Relaxed surfaces of Mn5Co6Al (Cmmm)

Miller indices refer to the conventional cell with roughly a = 4.0 Å, b = 12.1 Å, c = 5.7 Å. A slab's termination, or an adsorbate's site, needn't be the most stable one. Unless it was free, the lattice is the bulk crystal's, which may come from another functional.

A (010) slab (2 Al, 12 Co and 10 Mn atoms, net moment 42.6 μB), relaxed in RPBE with the first 8 atoms held:
24
Lattice="4.0627 0 0 0 5.7598 0 0 0 24.4711" pbc="T T F"
Mn 0 0 11.233
Co 2.031 1.399 11.233
Al 0 2.88 11.233
Co 2.031 4.361 11.233
Mn 2.031 2.88 13.238
Mn 2.031 0 13.264
Co 0 1.427 13.288
Co 0 4.333 13.288
Mn 0 0 7.134
Mn 0 2.88 7.159
Co 2.031 1.445 7.262
Co 2.031 4.315 7.262
Mn 2.031 0 9.19
Co 0 1.424 9.198
Mn 2.031 2.88 9.23
Co 0 4.336 9.198
Mn 0 0 15.335
Co 2.031 1.435 15.266
Mn 0 2.88 15.303
Co 2.031 4.325 15.266
Co 0 1.477 17.227
Co 0 4.283 17.227
Mn 2.031 0 17.361
Al 2.031 2.88 17.358

A (010) slab with C added as an adsorbate (4 Al, 1 C, 24 Co and 20 Mn atoms, net moment 82.5 μB), relaxed in RPBE with the first 32 atoms held:
49
Lattice="4.0627 5.7598 0 -4.0627 5.7598 0 0 0 24.4711" pbc="T T F"
Al -2.031 2.88 5.863
Al 2.031 2.88 5.863
Mn -2.031 5.76 5.86
Mn 2.031 5.76 5.86
Co 0 1.477 5.994
Co 0 4.283 5.994
Co 0 7.236 5.994
Co 0 10.043 5.994
Mn 0 0 7.886
Mn 0 2.88 7.918
Mn 0 5.76 7.886
Mn 0 8.64 7.918
Co -2.031 4.325 7.955
Co 2.031 4.325 7.955
Co -2.031 7.195 7.955
Co 2.031 7.195 7.955
Co 0 1.427 9.933
Co 0 4.333 9.933
Co 0 7.186 9.933
Co 0 10.093 9.933
Mn -2.031 2.88 9.983
Mn 2.031 2.88 9.983
Mn -2.031 5.76 9.957
Mn 2.031 5.76 9.957
Mn 0 0 11.988
Al 0 2.88 11.988
Co -2.031 4.361 11.988
Co 2.031 4.361 11.988
Mn 0 5.76 11.988
Co -2.031 7.159 11.988
Co 2.031 7.159 11.988
Al 0 8.64 11.988
Mn 2.029 2.915 13.945
Mn 2.029 8.605 13.945
Co 0.006 1.432 14.043
Co -0.011 4.328 14.042
Mn 2.029 5.76 14.039
Co -0.011 7.191 14.042
Co 0.006 10.088 14.043
Mn -2.034 5.76 14.077
Co -2.036 4.06 15.964
Co 2.027 4.325 15.955
Co 2.027 7.195 15.955
Co -2.036 7.46 15.964
Mn -0.005 2.88 16.091
Mn -4.058 5.76 16.139
Mn -0.014 5.76 16.139
Mn -0.005 8.64 16.091
C -2.036 5.76 16.437

A (010) slab (4 Al, 24 Co and 20 Mn atoms, net moment 85.1 μB), relaxed in RPBE with the first 32 atoms held:
48
Lattice="4.0627 5.7598 0 -4.0627 5.7598 0 0 0 24.4711" pbc="T T F"
Al -2.031 2.88 5.863
Al 2.031 2.88 5.863
Mn -2.031 5.76 5.86
Mn 2.031 5.76 5.86
Co 0 1.477 5.994
Co 0 4.283 5.994
Co 0 7.236 5.994
Co 0 10.043 5.994
Mn 0 0 7.886
Mn 0 2.88 7.918
Mn 0 5.76 7.886
Mn 0 8.64 7.918
Co -2.031 4.325 7.955
Co 2.031 4.325 7.955
Co -2.031 7.195 7.955
Co 2.031 7.195 7.955
Co 0 1.427 9.933
Co 0 4.333 9.933
Co 0 7.186 9.933
Co 0 10.093 9.933
Mn -2.031 2.88 9.983
Mn 2.031 2.88 9.983
Mn -2.031 5.76 9.957
Mn 2.031 5.76 9.957
Mn 0 0 11.988
Al 0 2.88 11.988
Co -2.031 4.361 11.988
Co 2.031 4.361 11.988
Mn 0 5.76 11.988
Co -2.031 7.159 11.988
Co 2.031 7.159 11.988
Al 0 8.64 11.988
Co 0 1.424 14.023
Mn -2.031 2.88 13.99
Mn 2.031 2.88 13.99
Co 0 4.336 14.023
Mn -2.031 5.76 14.03
Mn 2.031 5.76 14.03
Co 0 7.184 14.023
Co 0 10.095 14.023
Co -2.031 4.316 15.96
Co 2.031 4.315 15.959
Co -2.031 7.204 15.96
Co 2.031 7.204 15.959
Mn 0 0 16.09
Mn 0 2.88 16.061
Mn 0 5.76 16.09
Mn 0 8.64 16.061

A (010) slab with H added as an adsorbate (4 Al, 24 Co, 1 H and 20 Mn atoms, net moment 85 μB), relaxed in RPBE with the first 24 atoms held:
49
Lattice="4.0627 5.7598 0 -4.0627 5.7598 0 0 0 24.4711" pbc="T T F"
Al -2.031 2.88 5.861
Al 2.031 2.88 5.861
Mn -2.031 5.76 5.861
Mn 2.031 5.76 5.861
Co 0 1.474 5.998
Co 0 4.286 5.998
Co 0 7.234 5.998
Co 0 10.045 5.998
Mn 0 0 7.888
Mn 0 2.88 7.919
Mn 0 5.76 7.888
Mn 0 8.64 7.919
Co -2.031 4.326 7.954
Co 2.031 4.326 7.954
Co -2.031 7.194 7.954
Co 2.031 7.194 7.954
Co 0 1.427 9.933
Co 0 4.333 9.933
Co 0 7.186 9.933
Co 0 10.093 9.933
Mn -2.031 2.88 9.983
Mn 2.031 2.88 9.983
Mn -2.031 5.76 9.957
Mn 2.031 5.76 9.957
Al 0.002 2.881 11.982
Co -2.031 4.36 11.985
Co 2.035 4.359 11.985
Mn -4.06 5.761 11.979
Mn 0.002 5.76 11.98
Co -2.027 7.161 11.986
Co 2.034 7.161 11.987
Al 0.002 8.637 11.985
Co 0.004 1.426 14.016
Mn -2.03 2.881 13.99
Co 0.005 4.33 14.023
Mn -2.025 5.761 14.024
Mn 2.033 5.759 14.025
Co 0.01 7.185 14.027
Mn -2.026 8.64 13.988
Co 0.006 10.104 14.021
Co -2.028 4.323 15.952
Co 2.037 4.311 15.954
Co -2.001 7.203 15.955
Co 2.056 7.205 15.999
Mn 0.009 0.012 16.089
Mn 0.009 2.869 16.066
Mn 0.01 5.748 16.077
Mn 0.01 8.652 16.052
H -0.702 1.439 17.069

A (010) slab with H added as an adsorbate (4 Al, 24 Co, 1 H and 20 Mn atoms, net moment 85.3 μB), relaxed in RPBE with the first 24 atoms held:
49
Lattice="4.0627 5.7598 0 -4.0627 5.7598 0 0 0 24.4711" pbc="T T F"
Mn 0 0 5.884
Mn 0 2.88 5.91
Mn 0 5.76 5.884
Mn 0 8.64 5.91
Co -2.031 4.315 6.008
Co 2.031 4.315 6.008
Co -2.031 7.204 6.008
Co 2.031 7.204 6.008
Co 0 1.424 7.949
Co 0 4.336 7.949
Mn -2.031 5.76 7.94
Mn 2.031 5.76 7.94
Co 0 7.184 7.949
Co 0 10.095 7.949
Mn -2.031 2.88 7.98
Mn 2.031 2.88 7.98
Mn 0 0 9.983
Al 0 2.88 9.983
Co -2.031 4.361 9.983
Co 2.031 4.361 9.983
Mn 0 5.76 9.983
Co -2.031 7.159 9.983
Co 2.031 7.159 9.983
Al 0 8.64 9.983
Co 0 1.423 12.027
Mn -2.031 2.88 11.982
Mn 2.031 2.88 11.982
Co 0 4.334 12.026
Mn -2.035 5.76 12.017
Mn 2.035 5.76 12.017
Co 0 7.186 12.026
Co 0 10.097 12.027
Mn 0 2.882 14.045
Co -2.033 4.326 14.016
Co 2.033 4.326 14.016
Mn 0 5.76 14.05
Co -2.033 7.193 14.016
Co 2.033 7.193 14.016
Mn 0 8.638 14.045
Mn 0 0 14.091
Co 0 1.492 15.978
Co 0 4.295 16.003
Co 0 7.224 16.003
Co 0 10.027 15.978
Al -2.031 2.88 16.103
Al 2.031 2.88 16.103
Mn -2.043 5.76 16.13
Mn 2.043 5.76 16.13
H 0 5.76 16.913

A (010) slab with O added as an adsorbate (4 Al, 24 Co, 20 Mn and 1 O atoms, net moment 83.8 μB), relaxed in RPBE with the first 24 atoms held:
49
Lattice="4.0627 5.7598 0 -4.0627 5.7598 0 0 0 24.4711" pbc="T T F"
Al -2.031 2.88 5.861
Al 2.031 2.88 5.861
Mn -2.031 5.76 5.861
Mn 2.031 5.76 5.861
Co 0 1.474 5.998
Co 0 4.286 5.998
Co 0 7.234 5.998
Co 0 10.045 5.998
Mn 0 0 7.888
Mn 0 2.88 7.919
Mn 0 5.76 7.888
Mn 0 8.64 7.919
Co -2.031 4.326 7.954
Co 2.031 4.326 7.954
Co -2.031 7.194 7.954
Co 2.031 7.194 7.954
Co 0 1.427 9.933
Co 0 4.333 9.933
Co 0 7.186 9.933
Co 0 10.093 9.933
Mn -2.031 2.88 9.983
Mn 2.031 2.88 9.983
Mn -2.031 5.76 9.957
Mn 2.031 5.76 9.957
Mn 0 0.001 11.981
Al 0 2.881 11.982
Co -2.031 4.356 11.987
Co 2.033 4.357 11.988
Mn 0.001 5.761 11.982
Co -2.029 7.161 11.983
Co 2.031 7.162 11.988
Al 0.001 8.636 11.986
Co -0.001 1.425 14.019
Mn -2.034 2.885 13.988
Co 0.001 4.32 14.034
Mn -2.029 5.757 14.018
Mn 2.028 5.753 14.023
Co 0.003 7.183 14.031
Mn -2.031 8.638 13.983
Co 0 10.106 14.031
Co -2.049 4.334 15.939
Co 2.021 4.297 15.938
Co -2.007 7.2 15.938
Co 2.015 7.203 15.988
Mn 0.006 2.883 16.093
Mn 0 5.748 16.077
Mn -0.001 8.646 16.055
Mn 0.002 11.515 16.106
O -0.581 1.442 17.148

A (010) slab with O added as an adsorbate (4 Al, 24 Co, 20 Mn and 1 O atoms, net moment 84.7 μB), relaxed in RPBE with the first 24 atoms held:
49
Lattice="4.0627 5.7598 0 -4.0627 5.7598 0 0 0 24.4711" pbc="T T F"
Al -2.031 2.88 5.861
Al 2.031 2.88 5.861
Mn -2.031 5.76 5.861
Mn 2.031 5.76 5.861
Co 0 1.474 5.998
Co 0 4.286 5.998
Co 0 7.234 5.998
Co 0 10.045 5.998
Mn 0 0 7.888
Mn 0 2.88 7.919
Mn 0 5.76 7.888
Mn 0 8.64 7.919
Co -2.031 4.326 7.954
Co 2.031 4.326 7.954
Co -2.031 7.194 7.954
Co 2.031 7.194 7.954
Co 0 1.427 9.933
Co 0 4.333 9.933
Co 0 7.186 9.933
Co 0 10.093 9.933
Mn -2.031 2.88 9.983
Mn 2.031 2.88 9.983
Mn -2.031 5.76 9.957
Mn 2.031 5.76 9.957
Mn 0 -0.001 11.979
Al 0 2.884 11.981
Co -2.032 4.356 11.99
Co 2.032 4.356 11.99
Mn 0 5.766 11.977
Co -2.033 7.16 11.986
Co 2.033 7.16 11.986
Al 0 8.631 11.982
Co 0 1.425 14.011
Co 0 4.34 14.022
Mn -2.032 5.763 14.03
Mn 2.032 5.763 14.03
Co 0 7.187 14.041
Mn -2.032 8.634 13.994
Mn 2.032 8.634 13.994
Co 0 10.09 14.02
Mn 0 2.946 16.045
Co -2.033 4.316 15.956
Co 2.033 4.316 15.956
Co -2.101 7.199 16.03
Co 2.101 7.199 16.03
Mn 0 5.768 16.079
Mn 0 8.627 16.058
Mn 0 11.445 16.061
O 0 1.438 17.127

A (132) slab (6 Al, 36 Co and 30 Mn atoms, net moment 141.3 μB), relaxed in r2SCAN:
72
Lattice="8.501 0 0 2.8393 8.0257 0 0 0 24.3602" pbc="T T F"
Co 1.402 -0.001 7.073
Co 7.053 0 7.106
Co 4.248 4.038 7.086
Co 7.105 4.045 7.094
Co 9.895 4.033 7.094
Co 7.126 8.022 7.072
Mn 2.839 1.999 7.201
Mn 5.668 2.03 7.193
Mn 8.488 2.008 7.193
Mn 2.797 6.035 7.21
Mn 5.702 6.046 7.227
Al 8.503 6.026 7.245
Mn 5.647 0.007 9.147
Co 1.421 2.025 9.149
Mn 2.83 4.02 9.137
Mn 5.665 4.024 9.14
Mn 8.506 4.014 9.147
Mn 0.012 0.025 9.156
Al 2.837 0.009 9.16
Co 4.258 2.028 9.179
Co 7.066 2.011 9.161
Co 4.241 6.022 9.173
Co 7.089 6.015 9.205
Co 9.925 6.039 9.206
Co 4.262 0.013 11.188
Mn 2.814 2.002 11.17
Mn 5.685 2.03 11.198
Al 8.503 2.012 11.178
Co 1.431 4.033 11.18
Co 4.238 4.012 11.163
Co 7.087 4.038 11.154
Mn 2.842 6.025 11.191
Mn 5.669 6.019 11.188
Mn 8.499 6.021 11.189
Co 4.256 8.01 11.187
Co 9.91 8.018 11.171
Mn 0.001 0.006 13.172
Mn 2.829 0 13.169
Mn 5.673 0.004 13.171
Co 1.432 2.013 13.197
Co 4.239 1.992 13.18
Co 7.084 1.986 13.207
Mn 2.856 4.023 13.19
Al 5.668 4.012 13.182
Mn 8.486 3.995 13.162
Co 4.253 6.04 13.173
Co 7.101 6.032 13.19
Co 9.909 6.012 13.172
Co 1.429 0.002 15.188
Co 7.082 0.01 15.155
Mn 2.84 2.004 15.223
Mn 5.665 2.01 15.213
Mn 8.506 2.001 15.22
Co 4.249 4 15.212
Co 7.105 4.013 15.199
Co 9.913 3.996 15.181
Al 2.833 6.016 15.2
Mn 5.658 6 15.204
Mn 8.524 6.018 15.213
Co 7.085 8.012 15.155
Al 8.508 8.025 17.115
Mn 11.309 8.005 17.134
Mn 2.831 4.026 17.159
Mn 5.684 4.017 17.167
Mn 8.504 3.994 17.167
Mn 5.712 8.015 17.15
Co 1.423 1.987 17.275
Co 4.276 1.991 17.266
Co 7.066 1.98 17.266
Co 4.268 6.025 17.287
Co 7.118 6.024 17.254
Co 9.885 6.029 17.288

A (010) slab (2 Al, 12 Co and 10 Mn atoms, net moment 46.6 μB), relaxed in r2SCAN with the first 8 atoms held:
24
Lattice="4.0054 0 0 0 5.6827 0 0 0 24.3288" pbc="T T F"
Mn 0 0 11.175
Co 2.003 1.387 11.175
Al 0 2.841 11.175
Co 2.003 4.296 11.175
Mn 2.003 0 13.178
Co 0 1.412 13.197
Mn 2.003 2.841 13.154
Co 0 4.271 13.197
Co 2.003 1.427 7.094
Co 2.003 4.256 7.094
Mn 0 0 7.193
Mn 0 2.841 7.21
Mn 2.003 0 9.141
Co 0 1.411 9.162
Mn 2.003 2.841 9.178
Co 0 4.272 9.162
Mn 0 0 15.232
Co 2.003 1.416 15.159
Mn 0 2.841 15.21
Co 2.003 4.267 15.159
Al 2.003 2.841 17.122
Mn 2.003 0 17.17
Co 0 1.453 17.237
Co 0 4.23 17.237

A (100) slab (6 Al, 36 Co and 30 Mn atoms, net moment 140.9 μB), relaxed in r2SCAN:
72
Lattice="5.6827 0 0 0 12.0282 0 0 0 24.2935" pbc="T T F"
Co 1.411 6.014 7.028
Co 4.272 6.014 7.028
Co 1.454 1.994 7.089
Co 4.228 1.994 7.089
Co 1.454 10.035 7.089
Co 4.228 10.035 7.089
Mn 0 0 7.159
Al 2.841 0 7.221
Mn 0 3.983 7.164
Mn 2.841 4.024 7.21
Mn 0 8.045 7.164
Mn 2.841 8.004 7.21
Mn 0 1.999 9.115
Mn 2.841 1.981 9.143
Mn 0 6.014 9.088
Al 2.841 6.014 9.13
Mn 0 10.029 9.115
Mn 2.841 10.047 9.143
Co 1.396 0 9.153
Co 4.287 0 9.153
Co 1.414 3.99 9.156
Co 4.269 3.99 9.156
Co 1.414 8.038 9.156
Co 4.269 8.038 9.156
Co 1.414 2.024 11.149
Co 4.269 2.024 11.149
Co 1.393 6.014 11.131
Co 4.29 6.014 11.131
Co 1.414 10.005 11.149
Co 4.269 10.005 11.149
Mn 0 0 11.156
Al 2.841 0 11.159
Mn 0 4.017 11.155
Mn 2.841 4.038 11.154
Mn 0 8.011 11.155
Mn 2.841 7.99 11.154
Mn 0 1.997 13.139
Mn 2.841 1.976 13.139
Co 1.414 3.991 13.145
Co 4.269 3.991 13.145
Mn 0 6.014 13.138
Al 2.841 6.014 13.134
Co 1.414 8.038 13.145
Co 4.269 8.038 13.145
Mn 0 10.031 13.139
Mn 2.841 10.052 13.139
Co 1.393 0 13.163
Co 4.29 0 13.163
Co 1.414 2.024 15.137
Co 4.269 2.024 15.137
Co 1.396 6.014 15.141
Co 4.287 6.014 15.141
Co 1.414 10.004 15.137
Co 4.269 10.004 15.137
Mn 0 0 15.206
Al 2.841 0 15.163
Mn 0 4.015 15.178
Mn 2.841 4.033 15.151
Mn 0 8.013 15.178
Mn 2.841 7.995 15.151
Mn 0 2.031 17.13
Mn 2.841 1.99 17.083
Mn 0 6.014 17.134
Al 2.841 6.014 17.073
Mn 0 9.997 17.13
Mn 2.841 10.038 17.083
Co 1.454 4.021 17.205
Co 4.228 4.021 17.205
Co 1.454 8.008 17.205
Co 4.228 8.008 17.205
Co 1.411 0 17.266
Co 4.272 0 17.266

A (130) slab (4 Al, 24 Co and 20 Mn atoms, net moment 96.5 μB), relaxed in r2SCAN with the first 24 atoms held:
48
Lattice="5.6827 0 0 0 8.501 0 0 0 24.2284" pbc="T T F"
Mn 0 0 9.992
Al 2.841 0 9.992
Mn 0 2.833 9.991
Mn 2.841 2.816 9.974
Mn 0 5.668 9.993
Mn 2.841 5.685 10.009
Co 1.412 1.431 11.421
Co 4.271 1.431 11.421
Co 1.412 4.239 11.396
Co 4.271 4.239 11.396
Co 1.387 7.086 11.408
Co 4.296 7.086 11.408
Mn 0 0.002 12.824
Mn 0 2.838 12.826
Mn 2.841 2.854 12.843
Mn 0 5.67 12.825
Al 2.841 5.67 12.825
Mn 2.841 8.486 12.807
Co 1.412 1.408 14.229
Co 4.271 1.408 14.229
Co 1.387 4.255 14.242
Co 4.296 4.255 14.242
Co 1.412 7.101 14.255
Co 4.271 7.101 14.255
Mn 0 2.841 7.122
Mn 0 5.676 7.105
Mn 2.841 5.651 7.135
Mn 0 8.484 7.117
Mn 2.841 0.013 7.166
Al 2.841 2.836 7.241
Co 1.394 1.425 8.545
Co 4.289 1.425 8.545
Co 1.415 7.071 8.54
Co 4.268 7.071 8.54
Co 1.413 4.256 8.564
Co 4.27 4.256 8.564
Mn 0 5.727 15.65
Mn 2.841 5.662 15.647
Mn 2.841 0.019 15.675
Mn 0 2.834 15.662
Al 2.841 2.84 15.663
Mn 0 8.457 15.664
Co 1.24 1.329 17.213
Co 4.443 1.329 17.213
Co 1.24 4.368 17.197
Co 4.442 4.368 17.197
Co 1.46 7.074 17.269
Co 4.223 7.074 17.269

A (131) slab (5 Al, 30 Co and 25 Mn atoms, net moment 118.8 μB), relaxed in r2SCAN with the first 24 atoms held:
60
Lattice="6.9525 0 0 3.4614 7.7644 0 0 0 26.3337" pbc="T T F"
Al 4.63 1.035 10.945
Mn 5.784 3.604 10.929
Mn 6.938 6.231 10.961
Co 2.287 0.53 11.564
Co 3.462 3.123 11.586
Co 4.615 5.683 11.563
Mn 0 0 12.213
Mn 1.154 2.587 12.212
Mn 2.308 5.177 12.214
Co 6.952 4.641 12.839
Co 5.799 2.081 12.862
Co 8.127 7.234 12.862
Mn 3.476 1.533 13.465
Mn 4.63 4.161 13.497
Al 5.784 6.729 13.481
Co 1.154 1.052 14.122
Co 2.308 3.613 14.099
Co 3.441 6.224 14.099
Mn 5.799 0.516 14.748
Mn 6.952 3.107 14.749
Mn 8.106 5.694 14.749
Co 3.491 0.01 15.398
Co 4.645 2.571 15.375
Co 5.819 5.164 15.398
Mn 3.552 1.506 7.134
Mn 4.725 4.097 7.131
Mn 5.859 6.698 7.125
Co 1.149 1.038 7.671
Co 2.313 3.613 7.663
Co 3.471 6.206 7.671
Al 6.962 3.1 8.443
Mn 8.104 5.665 8.43
Mn 5.808 0.524 8.459
Co 4.643 2.591 8.997
Co 5.796 5.169 9.024
Co 6.949 7.743 9.006
Mn 2.314 2.074 9.629
Mn 3.463 4.655 9.624
Mn 4.619 7.243 9.628
Co 6.979 1.543 10.324
Co 8.112 4.144 10.334
Co 9.27 6.707 10.31
Al 3.476 4.653 16.031
Mn 4.633 7.225 16.028
Mn 2.327 2.087 16.05
Co 6.958 1.547 16.664
Co 8.092 4.151 16.67
Co 9.274 6.733 16.7
Mn 4.651 1.023 17.254
Mn 5.789 3.619 17.262
Mn 6.955 6.227 17.256
Co 2.397 0.52 18.06
Co 3.53 3.032 18.074
Co 4.707 5.682 18.055
Mn 6.909 0.064 18.638
Al 8.03 2.627 18.575
Mn 9.192 5.175 18.617
Co 5.496 2.161 19.184
Co 6.682 4.831 19.182
Co 7.803 7.378 19.182

A (112) slab (5 Al, 30 Co and 25 Mn atoms, net moment 117.7 μB), relaxed in r2SCAN:
60
Lattice="6.3388 0 0 -2.531 9.49 0 0 0 24.9092" pbc="T T F"
Co 3.212 0.144 7.191
Mn 2.555 2.483 7.156
Co 1.93 4.902 7.152
Mn 1.238 7.235 7.19
Co 0.607 1.036 7.815
Co -0.686 5.807 7.844
Mn -0.015 3.429 7.881
Al -1.259 8.197 7.943
Co 4.438 2.003 8.589
Co 3.211 6.759 8.569
Mn 3.794 4.407 8.704
Mn 2.57 9.165 8.718
Mn 2.503 0.712 9.406
Co 1.902 3.081 9.415
Mn 1.255 5.451 9.385
Co 0.649 7.83 9.448
Al -0.002 1.699 10.165
Co -0.631 4.084 10.151
Mn -1.261 6.436 10.159
Co -1.882 8.806 10.209
Mn 3.826 2.723 10.937
Co 3.148 5.091 10.939
Mn 2.553 7.453 10.93
Co 4.419 0.34 10.952
Co 1.916 1.361 11.705
Mn 1.24 3.727 11.688
Co 0.656 6.115 11.696
Mn 0.003 8.475 11.699
Co -1.893 7.138 12.436
Mn 0 0 12.455
Co 5.701 2.352 12.473
Al -1.265 4.745 12.455
Mn 3.805 1.015 13.21
Co 3.152 3.375 13.213
Mn 2.567 5.763 13.221
Co 1.892 8.129 13.204
Mn 1.255 2.037 13.979
Co 0.66 4.399 13.97
Mn -0.018 6.767 13.972
Co -0.611 9.15 13.957
Co 5.69 0.684 14.7
Al 3.81 7.791 14.744
Mn 5.068 3.054 14.751
Co 4.439 5.406 14.759
Co 3.158 1.66 15.462
Mn 2.552 4.039 15.524
Co 1.906 6.409 15.494
Mn 1.305 8.778 15.503
Mn 1.238 0.325 16.191
Mn 0.014 5.083 16.205
Co 0.597 2.731 16.341
Co -0.63 7.487 16.32
Al 5.066 1.293 16.966
Mn 3.822 6.061 17.028
Co 4.494 3.683 17.065
Co 3.2 8.454 17.094
Mn 2.57 2.255 17.719
Co 0.595 9.346 17.718
Co 1.878 4.588 17.757
Mn 1.253 7.007 17.753

A (001) slab (2 Al, 12 Co and 10 Mn atoms, net moment 48 μB), relaxed in r2SCAN with the first 12 atoms held:
24
Lattice="4.0054 0 0 -2.0027 6.0141 0 0 0 24.2158" pbc="T T F"
Co 2.003 0 9.938
Co 0 2.023 9.964
Co 2.003 3.991 9.964
Al 0 0 11.393
Mn 2.003 1.979 11.393
Mn 0 4.035 11.393
Co 2.003 0 12.848
Co 0 2.023 12.823
Co 2.003 3.991 12.823
Mn 0 0 14.234
Mn 2.003 2.003 14.234
Mn 0 4.011 14.234
Co 2.003 0 6.991
Co 0 1.664 6.98
Co 2.003 4.35 6.98
Mn 2.003 2.028 8.488
Mn 0 3.986 8.488
Mn 0 0 8.64
Co 2.003 0 15.655
Co 0 2.019 15.689
Co 2.003 3.996 15.689
Al 0 0 16.995
Mn 2.003 1.969 17.107
Mn 0 4.045 17.107

A (111) slab (4 Al, 24 Co and 20 Mn atoms, net moment 95.2 μB), relaxed in r2SCAN with the first 18 atoms held:
48
Lattice="6.3388 0 0 -1.2655 6.8363 0 0 0 26.6496" pbc="T T F"
Mn 1.245 3.766 11.072
Co 5.706 2.209 11.361
Mn 3.805 0.704 11.606
Co 0.654 6.018 11.869
Al 5.073 4.474 12.132
Co 3.154 2.931 12.396
Mn 1.268 1.408 12.658
Co 4.441 6.74 12.903
Mn 2.563 5.183 13.192
Co 0.654 3.641 13.458
Mn 5.073 2.113 13.712
Co 3.154 0.584 13.965
Mn -0.02 5.878 14.231
Co 4.441 4.321 14.52
Mn 2.54 2.817 14.765
Co 0.654 1.294 15.028
Al 3.808 6.587 15.291
Co 1.889 5.043 15.554
Co 2.03 6.371 7.273
Mn 0.034 4.714 7.375
Co 4.424 2.983 7.686
Mn 2.322 1.729 7.89
Co 0.501 0.122 8.145
Mn 3.842 5.272 8.47
Co 1.907 3.938 8.702
Co 4.437 0.787 8.931
Al 0.01 2.391 9.039
Mn 1.234 6.153 9.485
Co -0.621 4.602 9.748
Mn 3.817 3.043 10.024
Co 1.91 1.535 10.298
Mn 5.06 6.827 10.528
Co 3.144 5.3 10.806
Mn -0.007 3.52 15.825
Co 4.442 2.009 16.076
Mn 2.574 0.454 16.354
Co -0.608 5.765 16.629
Mn 3.811 4.256 16.885
Co 1.895 2.685 17.131
Mn 0.002 1.149 17.391
Co 3.13 6.451 17.833
Mn 1.272 4.899 17.886
Co 5.695 3.43 18.234
Al 3.846 1.949 18.417
Co 2.106 0.302 18.743
Mn 5.19 5.681 19.027
Co 3.206 4.22 19.229
Mn 1.288 2.591 19.478

A (110) slab (6 Al, 36 Co and 30 Mn atoms, net moment 145 μB), relaxed in r2SCAN:
72
Lattice="5.6827 0 0 0 12.6776 0 0 0 25.6808" pbc="T T F"
Mn 0 12.563 7.124
Al 2.841 12.581 7.247
Co 1.412 1.853 7.663
Co 4.271 1.853 7.663
Co 1.452 7.874 7.806
Co 4.231 7.874 7.806
Mn 0 10.017 8.342
Mn 0 3.809 8.369
Mn 2.841 3.797 8.403
Mn 2.841 10.049 8.356
Co 1.412 5.792 8.942
Co 4.27 5.792 8.942
Co 1.393 11.979 8.998
Co 4.289 11.979 8.998
Mn 0 1.247 9.614
Mn 2.841 1.233 9.635
Mn 0 7.615 9.726
Mn 2.841 7.602 9.755
Co 1.416 3.135 10.273
Co 4.267 3.135 10.273
Co 1.418 9.49 10.296
Co 4.265 9.49 10.296
Mn 0 5.062 10.916
Al 2.841 5.054 10.946
Mn 0 11.407 10.929
Al 2.841 11.414 10.938
Co 1.413 0.646 11.575
Co 4.27 0.646 11.575
Co 1.414 6.977 11.608
Co 4.268 6.977 11.608
Mn 0 2.535 12.203
Mn 2.841 2.553 12.211
Mn 0 8.894 12.208
Mn 2.841 8.915 12.218
Co 1.395 4.429 12.832
Co 4.288 4.429 12.832
Co 1.395 10.79 12.849
Co 4.288 10.79 12.849
Mn 0 0.007 13.477
Mn 0 6.326 13.473
Mn 2.841 6.304 13.462
Mn 2.841 12.667 13.47
Co 1.413 1.897 14.106
Co 4.27 1.897 14.106
Co 1.414 8.243 14.072
Co 4.268 8.243 14.072
Al 2.841 3.805 14.743
Al 2.841 10.166 14.734
Mn 0 3.812 14.752
Mn 0 10.158 14.765
Co 1.418 5.73 15.385
Co 4.265 5.73 15.385
Co 1.416 12.085 15.407
Co 4.267 12.085 15.407
Mn 2.841 7.618 15.926
Mn 2.841 1.309 16.046
Mn 0 7.605 15.954
Mn 0 1.295 16.067
Co 1.393 3.241 16.683
Co 4.289 3.241 16.683
Co 1.412 9.428 16.738
Co 4.27 9.428 16.738
Mn 0 5.203 17.339
Mn 2.841 5.17 17.325
Mn 0 11.411 17.311
Mn 2.841 11.423 17.278
Co 1.452 7.346 17.875
Co 4.231 7.346 17.875
Co 1.412 0.689 18.018
Co 4.271 0.689 18.018
Al 2.841 2.639 18.434
Mn 0 2.656 18.556

A (221) slab (6 Al, 36 Co and 30 Mn atoms, net moment 143.8 μB), relaxed in r2SCAN with the first 28 atoms held:
72
Lattice="6.3388 0 0 -1.2655 11.984 0 0 0 24.9443" pbc="T T F"
Co 4.441 11.271 10.436
Mn 1.268 0.803 10.596
Co 3.154 2.341 10.744
Al 5.073 3.9 10.897
Co 0.654 5.458 11.05
Mn 2.54 6.996 11.198
Co 4.441 8.512 11.358
Mn -0.02 10.09 11.49
Co 1.889 11.648 11.639
Mn 5.073 1.205 11.798
Co 0.654 2.747 11.956
Mn 2.563 4.304 12.106
Co 4.441 5.882 12.238
Mn 0.002 7.398 12.398
Co 1.889 8.936 12.546
Al 3.808 10.494 12.699
Co 0.654 0.069 12.852
Mn 2.54 1.607 13
Co 4.441 3.123 13.16
Mn -0.02 4.701 13.292
Co 1.889 6.258 13.442
Mn 3.808 7.8 13.6
Co -0.612 9.341 13.758
Mn 1.297 10.899 13.908
Co 4.441 0.493 14.04
Mn 0.002 2.008 14.2
Co 1.889 3.546 14.348
Al 3.808 5.105 14.501
Co 4.083 0.924 7.217
Al -0.138 2.565 7.367
Co 1.77 4.08 7.464
Mn 3.665 5.736 7.553
Co -0.76 7.252 7.765
Mn 1.179 8.804 7.861
Co 3.009 10.498 8.056
Mn 5.032 11.96 8.14
Co 1.975 1.506 8.242
Mn 3.808 3.094 8.514
Co 5.733 4.681 8.491
Mn 1.256 6.185 8.789
Co 3.192 7.811 8.842
Al 5.093 9.315 9.118
Co 0.698 10.884 9.157
Mn 3.804 0.404 9.472
Co 5.688 1.904 9.558
Mn 1.225 3.488 9.688
Co 3.139 5.042 9.829
Mn 5.059 6.576 9.971
Co 0.643 8.141 10.145
Mn 2.557 9.684 10.311
Co -0.612 6.664 14.645
Mn 1.289 8.208 14.825
Co 3.181 9.734 14.961
Mn 5.068 11.3 15.081
Co 1.903 0.865 15.241
Mn 3.819 2.44 15.444
Co 5.744 3.972 15.568
Mn 1.296 5.516 15.665
Co 3.15 7.037 15.934
Mn 5.082 8.6 15.987
Co 0.595 10.131 16.212
Al 2.529 11.695 16.269
Co 5.698 1.224 16.531
Mn 1.302 2.797 16.607
Co 3.181 4.401 16.853
Mn 5.099 5.949 16.885
Co 0.712 7.52 17.026
Mn 2.609 9.062 17.213
Co 4.55 10.643 17.296
Mn 1.352 0.188 17.509
Co 3.319 1.724 17.661
Mn 5.223 3.249 17.806
